Relaxed structures: R-3m TlBiS2(10-11) on P42/mnm SnO2(100)

2 cells of TlBiS2(10-11) on 4 of SnO2(100), with [01-1-1] along [01-2]; the film is strained by +3.4% and −3.5% in the plane and +0.2% along its normal. The learned potential PET-MAD placed the film on the substrate, for up to three pairs of terminations. DFT then relaxed up to 6 Å on each side of the interface, with the rest of the substrate held and the rest of the film rigid, and the same atoms of each slab alone.

The interface (14 Bi, 64 O, 28 S, 32 Sn and 14 Tl atoms), relaxed in r2SCAN+rVV10:
152
Lattice="6.4097 4.7519 0 -6.4097 4.7519 0 0 0 57.6" pbc="T T F"
O -0.001 1.725 6.595
O -3.206 6.477 6.595
O -0.001 6.477 6.595
O 3.204 6.477 6.595
Sn -1.603 2.321 7.629
Sn 1.601 2.321 7.629
Sn -1.604 7.073 7.629
Sn 1.601 7.073 7.629
O -3.205 3.425 8.488
O 0 3.425 8.488
O 3.205 3.425 8.488
O 0 8.177 8.488
O -4.809 5.725 9.146
O -1.604 5.725 9.146
O 1.601 5.725 9.146
O 4.806 5.725 9.146
Sn -0.001 0.005 10.031
Sn -3.206 4.757 10.031
Sn -0.001 4.757 10.031
Sn 3.203 4.757 10.031
O -4.809 3.822 10.938
O -1.604 3.822 10.938
O 1.601 3.822 10.938
O 4.806 3.822 10.938
O 0 1.451 11.49
O -3.205 6.203 11.49
O 0 6.203 11.49
O 3.205 6.203 11.49
Sn -1.602 2.376 12.403
Sn 1.602 2.376 12.403
Sn -1.602 7.128 12.403
Sn 1.602 7.128 12.403
O -3.205 3.299 13.326
O 0 3.3 13.326
O 3.205 3.299 13.326
O 0 8.052 13.326
O -4.807 5.676 13.855
O -1.602 5.676 13.855
O 1.602 5.675 13.855
O 4.807 5.676 13.855
Sn 0 0 14.779
Sn -3.205 4.752 14.779
Sn 0 4.752 14.779
Sn 3.205 4.752 14.779
O -4.807 3.828 15.702
O -1.602 3.828 15.702
O 1.602 3.828 15.702
O 4.807 3.828 15.702
O 0 1.452 16.231
O -3.205 6.204 16.231
O 0 6.204 16.231
O 3.205 6.204 16.231
Sn -1.602 2.376 17.155
Sn 1.602 2.376 17.155
Sn -1.602 7.128 17.155
Sn 1.602 7.128 17.155
O -3.205 3.299 18.078
O 0 3.3 18.078
O 3.205 3.299 18.078
O 0 8.052 18.078
O -4.807 5.676 18.607
O -1.602 5.676 18.607
O 1.602 5.675 18.607
O 4.807 5.676 18.607
Sn 0 0 19.531
Sn -3.205 4.752 19.531
Sn 0 4.752 19.531
Sn 3.205 4.752 19.531
O -4.805 3.834 20.449
O -1.6 3.803 20.426
O 1.598 3.803 20.428
O 4.815 3.834 20.433
O 0.006 1.419 20.998
O -3.177 6.186 20.998
O 0.022 6.212 21.009
O 3.177 6.176 21.029
Sn -1.602 2.348 21.878
Sn 1.616 2.341 21.89
Sn -1.564 7.182 21.91
Sn 1.586 7.191 21.946
O -0.003 3.331 22.74
O 3.202 3.374 22.701
O -3.167 3.354 22.774
O 0.012 8.168 22.861
O -1.579 5.768 23.361
O -4.778 5.801 23.493
O 1.597 5.843 23.501
O 4.817 5.84 23.492
Sn -3.171 4.721 24.246
Sn -0.006 4.683 24.208
Sn 3.245 4.72 24.188
Sn 0.011 0.012 24.561
O 1.623 3.892 25.084
O 4.723 3.845 25.188
O -4.67 3.896 25.295
O -1.566 4.249 25.398
S -0.033 1.556 26.615
Bi 2.444 2.231 26.608
Tl -3.854 2.925 27.558
S 2.657 4.505 27.712
Tl -0.354 4.698 28.186
S -3.378 5.609 28.902
S -0.049 7.801 29.085
Bi 0.441 0.828 29.97
Bi 3.693 3.44 29.978
S 4.194 5.995 30.829
S 0.963 3.553 30.888
Tl 1.093 6.568 31.616
Tl -2.036 4.197 31.664
S -5.24 4.873 32.509
S -2.036 7.249 32.509
Bi 1.692 2.707 33.433
Bi 4.897 5.083 33.433
S -0.987 2.916 34.357
S 2.218 5.292 34.357
Tl -4.103 3.526 35.19
Tl -0.898 5.902 35.19
S -4.003 6.511 36.021
S -0.798 8.887 36.021
Bi -0.275 1.97 36.945
Bi 2.93 4.346 36.945
S 0.251 4.554 37.869
S 3.456 6.93 37.869
Tl -2.865 5.164 38.702
Tl 0.34 7.54 38.702
S 0.44 1.022 39.533
S 3.645 3.398 39.533
Bi 0.963 3.608 40.457
Bi 4.168 5.984 40.457
S -1.716 3.816 41.381
S 1.489 6.192 41.381
Tl -4.832 4.426 42.214
Tl -1.627 6.802 42.214
S 1.678 2.66 43.045
S 4.883 5.036 43.045
Bi -1.004 2.87 43.969
Bi 2.201 5.247 43.969
S -3.682 3.079 44.893
S -0.478 5.455 44.893
Tl -3.532 6.079 45.709
Tl -0.474 8.531 45.713
S 2.939 4.335 46.58
S -0.258 1.996 46.711
Bi -2.914 2.307 47.5
Bi 0.139 4.608 47.525
S -2.473 4.884 48.239
S 0.783 7.277 48.511
Tl 3.89 3.23 49.246
Tl 0.934 0.81 49.374
S 0.952 3.847 50.107
S 4.099 6.162 50.082
Bi 1.663 6.182 50.706

The strained slab of R-3m TlBiS2(10-11) alone (14 Bi, 28 S and 14 Tl atoms), relaxed in r2SCAN+rVV10:
56
Lattice="6.4097 4.7519 0 -6.4097 4.7519 0 0 0 38.4" pbc="T T F"
Bi 2.424 1.95 7.209
S -0.02 1.972 7.827
S 3.133 4.298 7.81
Tl -3.2 2.525 8.63
Tl 0.219 4.896 8.702
S -3.087 5.593 9.389
S 0.166 7.992 9.64
Bi 0.612 1.059 10.4
Bi 3.977 3.501 10.375
S 4.371 6.124 11.192
S 1.171 3.765 11.341
Tl -1.828 4.35 12.205
Tl 1.223 6.786 12.193
S -5.025 5.039 13.008
S -1.82 7.415 13.008
Bi 1.908 2.874 13.932
Bi 5.112 5.25 13.932
S -0.771 3.082 14.856
S 2.434 5.458 14.856
Tl -3.887 3.692 15.689
Tl -0.682 6.068 15.689
S -3.787 6.678 16.52
S -0.582 9.054 16.52
Bi -0.059 2.136 17.444
Bi 3.145 4.512 17.444
S -2.738 2.344 18.368
S 0.467 4.72 18.368
Tl -2.649 5.33 19.201
Tl 0.556 7.706 19.201
S 0.656 1.188 20.031
S 3.861 3.564 20.031
Bi 1.178 3.774 20.956
Bi 4.383 6.15 20.956
S -1.5 3.983 21.88
S 1.705 6.359 21.88
Tl -4.616 4.593 22.713
Tl -1.411 6.969 22.713
S 1.893 2.826 23.543
S 5.098 5.202 23.543
Bi -0.788 3.037 24.468
Bi 2.416 5.413 24.468
S -3.467 3.245 25.392
S -0.262 5.621 25.392
Tl -3.317 6.245 26.208
Tl -0.258 8.697 26.212
S 3.155 4.502 27.079
S -0.042 2.162 27.21
Bi -2.698 2.473 27.998
Bi 0.355 4.774 28.024
S -2.258 5.051 28.738
S 0.998 7.444 29.01
Tl 4.106 3.397 29.745
Tl 1.149 0.976 29.873
S -2.095 1.577 30.581
S 1.167 4.013 30.606
Bi 1.878 6.349 31.204

The strained slab of R-3m TlBiS2(10-11) alone (14 Bi, 28 S and 14 Tl atoms), relaxed in r2SCAN+rVV10:
56
Lattice="6.4097 4.7519 0 -6.4097 4.7519 0 0 0 38.4" pbc="T T F"
Tl -3.492 6.572 7.027
S 0.178 1.404 7.914
S -3.113 3.819 7.881
Bi 0.777 8.41 8.712
Bi 3.933 5.98 8.758
S 4.299 3.277 9.567
S 1.241 5.663 9.58
Tl -1.786 5.062 10.315
Tl 1.247 2.727 10.415
S -1.886 1.961 11.193
S -5.088 4.346 11.195
Bi 5.031 4.063 12.143
Bi 1.84 6.471 12.11
S 2.429 3.902 13.097
S -0.775 6.278 13.097
Tl -0.687 3.292 13.93
Tl -3.891 5.668 13.93
S 5.823 5.058 14.761
S 2.618 7.434 14.761
Bi 3.141 4.848 15.685
Bi -0.064 7.223 15.685
S 0.463 4.639 16.609
S -2.742 7.015 16.609
Tl 0.551 1.653 17.442
Tl -2.654 4.029 17.442
S 3.856 5.795 18.273
S 0.651 8.171 18.273
Bi 1.174 5.585 19.197
Bi -2.031 7.961 19.197
S 1.7 3.001 20.121
S -1.504 5.377 20.121
Tl -1.415 2.391 20.954
Tl -4.62 4.767 20.954
S 5.094 4.157 21.785
S 1.889 6.533 21.785
Bi 2.412 3.947 22.709
Bi -0.793 6.323 22.709
S -0.266 3.739 23.633
S -3.471 6.114 23.633
Tl -0.178 0.752 24.466
Tl -3.383 3.128 24.466
S 3.127 4.895 25.296
S -0.078 7.271 25.296
Bi 0.531 4.741 26.262
Bi -2.69 7.086 26.295
S 1.042 2.085 27.219
S -2.173 4.457 27.223
Tl 4.31 6.082 27.98
Tl 0.949 8.503 28.076
S 1.284 5.54 28.834
S -2.075 7.914 28.807
Bi 1.618 2.82 29.641
Bi -1.622 5.154 29.684
S -1.018 2.674 30.491
S -4.13 4.986 30.505
Tl 2.647 6.994 31.425
